Relaxed surfaces of Y5TiN4 (C2/m)

Miller indices refer to the conventional cell with roughly a = 14.7 Å, b = 3.4 Å, c = 6.9 Å, beta = 103.3°. A slab's termination, or an adsorbate's site, needn't be the most stable one. Unless it was free, the lattice is the bulk crystal's, which may come from another functional.

A (11-2) slab (20 N, 5 Ti and 25 Y atoms), relaxed in r2SCAN:
50
Lattice="7.589 0 0 3.0682 9.1936 0 0 0 25.1975" pbc="T T F"
Y 3.626 4.113 7.4
Y 7.124 5.441 7.492
Y 5.402 0.5 7.763
N 1.548 4.64 7.845
N 4.271 6.186 7.807
N 7.872 7.511 7.822
Y 5.145 8.264 7.782
Y 0.752 2.179 7.95
N 2.996 8.965 8.035
Ti 9.903 6.96 8.203
N 5.363 0.651 10.117
Y 4.554 6.107 10.109
N 2.308 6.874 10.136
Y 7.605 7.629 10.136
N 5.24 8.344 10.128
Y 2.971 1.364 10.203
Y 6.11 2.841 10.224
Ti 3.049 9.117 10.204
N 0.718 2.103 10.251
Y 1.517 4.457 10.254
Y 5.359 0.677 12.473
Y 5.209 8.413 12.461
N 3.061 9.163 12.465
N 2.902 1.406 12.598
Ti 0.733 2.132 12.599
N 6.153 2.858 12.599
Y 2.267 6.729 12.599
Y 3.695 3.587 12.724
N 1.473 4.294 12.733
Y 6.914 5.044 12.736
N 0.748 2.161 14.946
Y 3.017 9 14.943
Y 2.945 1.423 14.973
Y 6.084 2.9 14.995
Ti 1.485 4.34 14.993
N 3.692 3.613 15.081
N 6.883 5.113 15.069
Y 4.518 5.828 15.062
N 2.226 6.583 15.061
Y 7.569 7.35 15.089
Ti 2.22 6.497 16.994
Y 0.714 2.085 17.247
N 1.538 4.492 17.163
Y 3.652 3.764 17.435
Y 6.978 5.194 17.415
N 4.251 5.946 17.375
N 7.852 7.271 17.39
N 2.986 8.817 17.352
Y 4.999 8.016 17.705
Y 5.429 0.151 17.797

A (100) slab (8 N, 2 Ti and 10 Y atoms), relaxed in r2SCAN:
20
Lattice="3.3867 0 0 0 6.9324 0 0 0 27.1712" pbc="T T F"
Y 0 0.172 7.745
N 1.693 1.759 7.832
Y 0 3.342 7.751
N 0 0.178 9.988
Ti 1.693 1.74 10.025
N 0 3.333 9.978
Y 1.693 5.251 9.984
N 1.693 1.765 12.248
Y 0 0.148 12.339
Y 0 3.362 12.258
Y 1.693 1.672 14.832
N 0 0.055 14.923
Y 1.693 5.39 14.913
Ti 0 0.079 17.146
N 1.693 1.641 17.183
Y 0 3.501 17.187
N 1.693 5.419 17.193
N 0 0.06 19.339
Y 1.693 1.647 19.427
Y 1.693 5.41 19.42

A (001) slab (8 N, 2 Ti and 10 Y atoms), relaxed in r2SCAN with the first 7 atoms held:
20
Lattice="3.3867 0 0 1.6933 7.3977 0 0 0 27.494" pbc="T T F"
N 1.693 5.986 11.548
Y 1.693 3.443 12.052
N 1.693 1.173 12.562
Y 3.387 6.361 13.098
Y 3.387 1.597 14.396
Y 1.693 4.231 15.694
N 1.693 2.021 16.23
Y 1.693 7.38 7.947
Y 1.693 2.694 8.83
N 1.693 0.451 9.534
Y 3.387 5.521 10.028
N 3.387 3.035 10.457
Ti 3.387 0.835 10.984
Y 3.387 7.112 16.825
N 3.387 4.641 17.306
Ti 3.387 2.389 17.731
N 3.387 0.274 18.38
Y 1.693 4.919 18.93
N 1.693 2.713 18.988
Y 1.693 0.758 19.882

A (112) slab (20 N, 5 Ti and 25 Y atoms), relaxed in r2SCAN:
50
Lattice="7.589 0 0 0.0455 9.692 0 0 0 26.1333" pbc="T T F"
Y 4.335 7.5 7.415
Y 4.111 2.133 7.775
N 4.343 9.621 7.919
N 6.123 7.381 8.594
Y 6.11 4.683 8.709
N 6.019 2.159 8.803
Y 0.697 7.382 8.858
Ti 6.042 9.651 8.968
Y 0.648 2.157 9.245
N 0.574 9.574 9.316
N 3.073 2.282 9.84
Y 3.068 9.599 9.862
Y 3.079 4.633 9.966
N 5.355 9.595 10.759
Ti 5.364 2.366 10.854
N 5.293 4.585 10.853
Y 5.336 7.06 10.875
N 7.505 2.277 11.507
Y 7.585 9.625 11.546
Y 7.548 4.607 11.609
Y 2.374 2.338 12.127
N 2.385 4.651 12.277
Y 2.344 6.951 12.405
N 4.581 2.349 12.922
Ti 4.544 4.635 13.067
Y 4.566 9.481 13.067
N 4.506 6.922 13.212
Y 6.743 2.319 13.728
N 6.702 4.62 13.856
Y 6.713 6.933 14.006
Y 1.54 4.664 14.524
N 1.582 6.994 14.626
Y 1.548 9.337 14.587
Y 3.751 2.211 15.258
N 3.794 4.685 15.281
Ti 3.723 6.905 15.279
N 3.778 9.368 15.375
Y 6.008 4.637 16.167
N 6.014 6.989 16.293
Y 6.064 9.364 16.271
N 0.97 9.389 16.817
Y 0.85 7.114 16.888
Ti 3.091 9.311 17.165
Y 0.801 1.888 17.275
N 3.068 7.112 17.33
Y 2.977 4.588 17.424
N 2.965 1.89 17.539
N 4.789 9.342 18.215
Y 4.976 7.138 18.359
Y 4.752 1.771 18.718

A (401) slab (16 N, 4 Ti and 20 Y atoms), relaxed in r2SCAN with the first 17 atoms held:
40
Lattice="3.3867 0 0 1.6933 17.1528 0 0 0 29.478" pbc="T T F"
N 3.387 14.78 12.438
N 3.387 3.429 12.628
Y 1.693 16.23 13.1
Ti 1.693 4.871 13.284
Y 3.387 10.664 13.469
N 3.387 6.312 13.94
N 1.693 12.114 14.131
Y 3.387 2.429 14.729
Y 1.693 8.017 14.739
Y 3.387 13.605 14.749
N 1.693 3.919 15.347
N 3.387 9.721 15.538
Y 3.387 5.369 16.009
Ti 1.693 11.163 16.194
Y 3.387 16.956 16.378
N 3.387 12.605 16.85
N 3.387 1.254 17.04
Y 1.693 15.22 7.667
N 3.387 16.657 8.415
Y 3.387 0.949 9.008
Y 3.387 12.797 9.105
N 1.693 14.333 9.755
Ti 3.387 15.695 10.397
Y 3.387 4.377 10.585
N 3.387 0.049 11.046
N 1.693 5.79 11.327
Y 1.693 1.756 11.834
Y 3.387 7.271 11.906
Y 1.693 13.275 11.874
Y 3.387 8.759 17.569
Y 1.693 14.25 17.644
Y 1.693 2.731 17.817
N 1.693 10.236 18.159
N 3.386 15.905 18.421
Y 3.387 11.644 18.893
Ti 3.386 0.205 19.015
N 1.693 1.384 19.535
Y 3.385 15.067 20.512
N 1.693 16.606 21.036
Y 1.695 0.979 21.591

A (20-1) slab (12 N, 3 Ti and 15 Y atoms), relaxed in r2SCAN with the first 13 atoms held:
30
Lattice="3.3867 0 0 1.6933 8.8969 0 0 0 31.9986" pbc="T T F"
Y 3.387 7.804 13.13
Y 1.693 4.823 13.259
Y 3.387 1.842 13.388
N 1.693 0.947 14.731
N 3.387 3.709 14.776
Y 3.387 0.016 16.025
Ti 1.693 2.786 16.064
Y 3.387 5.556 16.102
N 3.387 1.863 17.351
N 1.693 4.626 17.397
Y 3.387 3.73 18.739
Y 1.693 0.749 18.868
Y 1.693 6.665 18.997
Y 3.387 6.086 7.811
Y 3.387 0.003 7.922
N 1.693 5.252 9.16
N 3.387 7.835 9.237
Y 3.387 4.167 10.288
Ti 1.693 6.949 10.463
Y 1.693 0.833 10.561
N 3.387 5.915 11.768
N 1.693 8.719 11.843
N 3.387 5.74 20.34
N 1.693 8.602 20.316
Ti 3.387 7.629 21.527
Y 1.693 4.883 21.743
Y 3.387 1.444 21.856
N 1.693 6.838 22.577
N 1.693 0.288 22.993
Y 1.693 8.137 24.202
